Relaxed structures from a DFT study of IrF5 adsorbed on Al/Ir-terminated IrAl(110)

They can include metastable forms and reference structures, such as a clean host or a free molecule. Learned potentials proposed many of the starting structures, and made any amorphous part.

A slab (Al32F5Ir33), relaxed in rev-vdW-DF2 with the first 32 atoms held:
70
Lattice="10.4141 0 0 -3.4714 9.8185 0 0 0 22.5" pbc="T T F"
Ir 0.868 1.227 6
Al 3.471 1.227 6
Ir 6.075 1.227 6
Al 8.678 1.227 6
Al 0 3.682 6
Ir 2.603 3.682 6
Al 5.207 3.682 6
Ir 7.81 3.682 6
Ir -0.868 6.136 6
Al 1.736 6.136 6
Ir 4.339 6.136 6
Al 6.943 6.136 6
Al -1.736 8.591 6
Ir 0.868 8.591 6
Al 3.471 8.591 6
Ir 6.075 8.591 6
Al 0 0 8.126
Ir 2.603 0 8.126
Al 5.207 0 8.126
Ir 7.81 0 8.126
Ir -0.868 2.455 8.126
Al 1.736 2.455 8.126
Ir 4.339 2.455 8.126
Al 6.943 2.455 8.126
Al -1.736 4.909 8.126
Ir 0.868 4.909 8.126
Al 3.471 4.909 8.126
Ir 6.075 4.909 8.126
Ir -2.603 7.364 8.126
Al 0 7.364 8.126
Ir 2.603 7.364 8.126
Al 5.207 7.364 8.126
Ir 0.869 1.21 10.202
Ir 6.061 1.237 10.206
Al 8.666 1.209 10.249
Al -0.035 3.632 10.228
Ir 2.578 3.7 10.172
Ir 7.794 3.678 10.201
Ir -0.842 6.118 10.173
Ir 4.356 6.141 10.202
Al 1.771 6.186 10.228
Ir 0.866 8.608 10.201
Al 3.484 8.609 10.249
Ir 6.089 8.581 10.206
Al 3.451 1.249 10.284
Al 5.18 3.694 10.284
Al 6.97 6.124 10.284
Al -1.715 8.569 10.284
Ir 0.868 4.909 12.136
Ir 9.519 2.419 12.222
Ir 2.628 7.401 12.222
Ir 2.604 0 12.296
Ir 7.812 -0.001 12.27
Ir 4.263 2.508 12.283
Ir 6.076 4.909 12.296
Ir -2.53 7.311 12.284
Al 5.197 0.033 12.489
Al 6.908 2.453 12.489
Al 5.239 7.362 12.49
Al -3.459 9.788 12.49
Al 1.705 2.452 12.873
Al -1.726 4.885 12.877
Al 3.464 4.939 12.873
Al 0.026 7.363 12.877
F 1.36 2.906 14.636
F -1.184 4.703 14.64
F 2.922 5.114 14.636
F 0.379 6.914 14.64
Ir 0.869 4.91 14.65
F 0.864 4.914 16.622

A slab (Al32F5Ir33), relaxed in rev-vdW-DF2 with the first 32 atoms held:
70
Lattice="10.4141 0 0 -3.4714 9.8185 0 0 0 22.5" pbc="T T F"
Ir 0.868 1.227 6
Al 3.471 1.227 6
Ir 6.075 1.227 6
Al 8.678 1.227 6
Al 0 3.682 6
Ir 2.603 3.682 6
Al 5.207 3.682 6
Ir 7.81 3.682 6
Ir -0.868 6.136 6
Al 1.736 6.136 6
Ir 4.339 6.136 6
Al 6.943 6.136 6
Al -1.736 8.591 6
Ir 0.868 8.591 6
Al 3.471 8.591 6
Ir 6.075 8.591 6
Al 0 0 8.126
Ir 2.603 0 8.126
Al 5.207 0 8.126
Ir 7.81 0 8.126
Ir -0.868 2.455 8.126
Al 1.736 2.455 8.126
Ir 4.339 2.455 8.126
Al 6.943 2.455 8.126
Al -1.736 4.909 8.126
Ir 0.868 4.909 8.126
Al 3.471 4.909 8.126
Ir 6.075 4.909 8.126
Ir -2.603 7.364 8.126
Al 0 7.364 8.126
Ir 2.603 7.364 8.126
Al 5.207 7.364 8.126
Ir 0.869 1.233 10.191
Al 3.476 1.225 10.248
Ir 6.075 1.226 10.192
Al 8.681 1.223 10.236
Ir 2.608 3.671 10.191
Al 5.206 3.681 10.25
Ir 7.793 3.687 10.206
Al 1.727 6.131 10.232
Ir 4.348 6.126 10.21
Ir -0.885 6.154 10.216
Ir 0.879 8.581 10.246
Ir 6.1 8.578 10.207
Al -0.02 3.681 10.258
Al 6.946 6.141 10.293
Al -1.722 8.6 10.255
Al 3.493 8.583 10.275
Ir 2.589 0.024 12.244
Ir 7.829 0.035 12.248
Ir 0.877 4.897 12.214
Ir 2.677 7.253 12.234
Ir 9.533 2.413 12.251
Ir 4.353 2.461 12.251
Ir 6.128 4.948 12.332
Al 5.233 0.017 12.438
Ir -2.603 7.366 12.379
Al 1.724 2.456 12.505
Al 6.951 2.481 12.533
Al 3.517 4.87 12.512
Al 6.948 9.798 12.534
Al -0.06 7.355 12.665
Al -1.64 4.811 12.774
Al 5.133 7.442 12.813
F 1.055 7.774 13.982
Ir 7.035 6.224 14.504
F -1.737 5.031 14.575
F 5.362 7.382 14.608
F 6.017 4.798 15.458
F 7.474 6.831 16.265
